Relaxed structures from a DFT study of these cases:
- W in place of one Ru atom in the top plane of the Ru(10-10) surface
- W in place of one Ru atom 0.7 Å below the Ru(10-10) surface
- W in place of one Ru atom 3.0 Å below the Ru(10-10) surface
- W in place of one Ru atom 4.6 Å below the Ru(10-10) surface

They can include metastable forms, forms that only their symmetry keeps from distorting, and reference structures, such as a clean host or a free molecule. Many lattices were held, and may come from another functional. Learned potentials proposed many of the starting structures, and made any amorphous part.

A slab (59 Ru and 1 W atoms), relaxed in rev-vdW-DF2 with the first 18 atoms held:
60
Lattice="8.127 0 0 0 8.5463 0 0 0 23.7" pbc="T T F"
Ru 1.355 1.068 5.5
Ru 4.064 1.068 5.5
Ru 6.772 1.068 5.5
Ru 1.355 5.341 5.5
Ru 4.064 5.341 5.5
Ru 6.772 5.341 5.5
Ru 0 3.205 6.282
Ru 2.709 3.205 6.282
Ru 5.418 3.205 6.282
Ru 0 7.478 6.282
Ru 2.709 7.478 6.282
Ru 5.418 7.478 6.282
Ru 0 1.068 7.846
Ru 2.709 1.068 7.846
Ru 5.418 1.068 7.846
Ru 0 5.341 7.846
Ru 2.709 5.341 7.846
Ru 5.418 5.341 7.846
Ru 1.354 3.205 8.598
Ru 4.062 3.205 8.597
Ru 6.773 3.205 8.596
Ru 1.354 7.478 8.603
Ru 4.066 7.478 8.593
Ru 6.77 7.478 8.593
Ru 1.355 1.071 10.179
Ru 4.064 1.069 10.177
Ru 6.772 1.069 10.177
Ru 1.354 5.34 10.179
Ru 4.064 5.342 10.177
Ru 6.772 5.342 10.177
Ru 0.005 7.478 10.941
Ru 2.703 7.478 10.941
Ru 2.71 3.205 10.955
Ru 5.418 3.205 10.951
Ru 8.125 3.205 10.954
Ru 5.418 7.479 10.961
Ru 0.002 1.065 12.539
Ru 2.707 1.065 12.539
Ru 5.418 1.077 12.545
Ru 0.002 5.346 12.539
Ru 2.707 5.346 12.539
Ru 5.418 5.334 12.545
Ru 1.354 3.206 13.308
Ru 4.061 3.205 13.311
Ru 6.775 3.205 13.311
Ru 1.354 7.479 13.31
Ru 4.084 7.479 13.298
Ru 6.752 7.478 13.298
Ru 1.354 1.066 14.858
Ru 4.072 1.062 14.862
Ru 6.763 1.062 14.862
Ru 1.354 5.345 14.858
Ru 4.072 5.349 14.862
Ru 6.763 5.349 14.863
Ru 5.417 3.206 15.543
Ru 0.01 3.206 15.553
Ru 2.698 3.205 15.553
Ru 0.04 7.479 15.571
Ru 2.667 7.479 15.571
W 5.418 7.479 15.56

A slab (59 Ru and 1 W atoms), relaxed in rev-vdW-DF2 with the first 18 atoms held:
60
Lattice="8.127 0 0 0 8.5463 0 0 0 23.7" pbc="T T F"
Ru 1.355 1.068 5.5
Ru 4.064 1.068 5.5
Ru 6.772 1.068 5.5
Ru 1.355 5.341 5.5
Ru 4.064 5.341 5.5
Ru 6.772 5.341 5.5
Ru 0 3.205 6.282
Ru 2.709 3.205 6.282
Ru 5.418 3.205 6.282
Ru 0 7.478 6.282
Ru 2.709 7.478 6.282
Ru 5.418 7.478 6.282
Ru 0 1.068 7.846
Ru 2.709 1.068 7.846
Ru 5.418 1.068 7.846
Ru 0 5.341 7.846
Ru 2.709 5.341 7.846
Ru 5.418 5.341 7.846
Ru 1.354 3.205 8.599
Ru 4.064 3.207 8.594
Ru 6.772 3.207 8.594
Ru 1.354 7.478 8.599
Ru 4.064 7.476 8.594
Ru 6.772 7.476 8.594
Ru 1.354 1.068 10.183
Ru 4.067 1.068 10.169
Ru 6.769 1.068 10.169
Ru 1.354 5.341 10.182
Ru 4.063 5.341 10.179
Ru 6.772 5.341 10.179
Ru 0 3.203 10.954
Ru 2.708 3.203 10.954
Ru 5.417 3.204 10.953
Ru 0 7.48 10.954
Ru 2.708 7.479 10.954
Ru 5.417 7.478 10.953
Ru 2.72 1.068 12.536
Ru 5.418 1.068 12.538
Ru 8.116 1.068 12.537
Ru 2.717 5.341 12.54
Ru 5.418 5.342 12.541
Ru 8.118 5.342 12.539
Ru 1.354 3.202 13.309
Ru 4.059 3.204 13.315
Ru 6.776 3.204 13.316
Ru 1.354 7.481 13.309
Ru 4.059 7.479 13.316
Ru 6.776 7.479 13.316
Ru 4.07 5.341 14.848
Ru 6.764 5.342 14.847
W 1.354 1.069 14.854
Ru 4.057 1.068 14.873
Ru 6.778 1.068 14.874
Ru 1.354 5.342 14.854
Ru 2.717 3.227 15.578
Ru 5.417 3.196 15.555
Ru 8.117 3.227 15.578
Ru 2.717 7.456 15.578
Ru 5.417 7.487 15.556
Ru 8.117 7.456 15.579

A slab (59 Ru and 1 W atoms), relaxed in rev-vdW-DF2 with the first 18 atoms held:
60
Lattice="8.127 0 0 0 8.5463 0 0 0 23.7" pbc="T T F"
Ru 1.355 1.068 5.5
Ru 4.064 1.068 5.5
Ru 6.772 1.068 5.5
Ru 1.355 5.341 5.5
Ru 4.064 5.341 5.5
Ru 6.772 5.341 5.5
Ru 0 3.205 6.282
Ru 2.709 3.205 6.282
Ru 5.418 3.205 6.282
Ru 0 7.478 6.282
Ru 2.709 7.478 6.282
Ru 5.418 7.478 6.282
Ru 0 1.068 7.846
Ru 2.709 1.068 7.846
Ru 5.418 1.068 7.846
Ru 0 5.341 7.846
Ru 2.709 5.341 7.846
Ru 5.418 5.341 7.846
Ru 1.354 3.204 8.597
Ru 4.063 3.204 8.597
Ru 6.773 3.204 8.597
Ru 1.354 7.479 8.597
Ru 4.064 7.479 8.597
Ru 6.773 7.479 8.597
Ru 1.367 1.069 10.178
Ru 4.063 1.069 10.182
Ru 6.76 1.068 10.178
Ru 1.366 5.342 10.181
Ru 4.063 5.342 10.179
Ru 6.761 5.341 10.181
Ru 0 3.212 10.949
Ru 0 7.471 10.949
Ru 2.706 3.204 10.959
Ru 5.42 3.204 10.959
Ru 2.707 7.479 10.959
Ru 5.42 7.479 10.959
Ru 2.714 1.068 12.539
Ru 5.412 1.068 12.538
Ru 0 5.342 12.548
Ru 2.712 5.341 12.534
Ru 5.415 5.342 12.534
W 0 1.068 12.556
Ru 1.355 3.213 13.321
Ru 4.063 3.201 13.316
Ru 6.772 3.213 13.322
Ru 1.355 7.47 13.321
Ru 4.063 7.482 13.317
Ru 6.772 7.47 13.321
Ru 1.343 1.068 14.884
Ru 4.064 1.068 14.863
Ru 6.783 1.068 14.885
Ru 1.355 5.341 14.869
Ru 4.063 5.341 14.859
Ru 6.771 5.341 14.869
Ru 0 3.218 15.558
Ru 2.717 3.209 15.562
Ru 5.41 3.21 15.562
Ru 0 7.464 15.558
Ru 2.717 7.474 15.562
Ru 5.409 7.474 15.562

A slab (59 Ru and 1 W atoms), relaxed in rev-vdW-DF2 with the first 18 atoms held:
60
Lattice="8.127 0 0 0 8.5463 0 0 0 23.7" pbc="T T F"
Ru 1.355 1.068 5.5
Ru 4.064 1.068 5.5
Ru 6.772 1.068 5.5
Ru 1.355 5.341 5.5
Ru 4.064 5.341 5.5
Ru 6.772 5.341 5.5
Ru 0 3.205 6.282
Ru 2.709 3.205 6.282
Ru 5.418 3.205 6.282
Ru 0 7.478 6.282
Ru 2.709 7.478 6.282
Ru 5.418 7.478 6.282
Ru 0 1.068 7.846
Ru 2.709 1.068 7.846
Ru 5.418 1.068 7.846
Ru 0 5.341 7.846
Ru 2.709 5.341 7.846
Ru 5.418 5.341 7.846
Ru 1.351 3.205 8.588
Ru 4.064 3.205 8.601
Ru 6.776 3.205 8.588
Ru 1.346 7.478 8.588
Ru 4.064 7.478 8.602
Ru 6.781 7.478 8.588
Ru 1.361 1.077 10.176
Ru 4.065 1.068 10.185
Ru 6.769 1.078 10.176
Ru 1.36 5.333 10.176
Ru 4.064 5.342 10.185
Ru 6.769 5.333 10.176
Ru 0.001 3.205 10.96
Ru 2.713 3.205 10.972
Ru 5.417 3.205 10.972
W 0.001 7.479 10.961
Ru 2.717 7.478 10.967
Ru 5.413 7.478 10.966
Ru 2.707 1.068 12.546
Ru 5.424 1.067 12.546
Ru 2.707 5.344 12.546
Ru 5.424 5.344 12.546
Ru 0.002 1.076 12.561
Ru 0.002 5.336 12.561
Ru 1.37 3.206 13.318
Ru 4.065 3.206 13.318
Ru 6.76 3.206 13.318
Ru 1.359 7.479 13.331
Ru 4.066 7.479 13.321
Ru 6.772 7.479 13.33
Ru 1.36 1.069 14.873
Ru 4.066 1.067 14.872
Ru 6.772 1.068 14.873
Ru 1.36 5.343 14.873
Ru 4.066 5.345 14.872
Ru 6.773 5.343 14.873
Ru 0.001 3.206 15.554
Ru 2.711 3.206 15.558
Ru 5.419 3.206 15.558
Ru 0.002 7.479 15.569
Ru 2.723 7.479 15.575
Ru 5.408 7.479 15.575
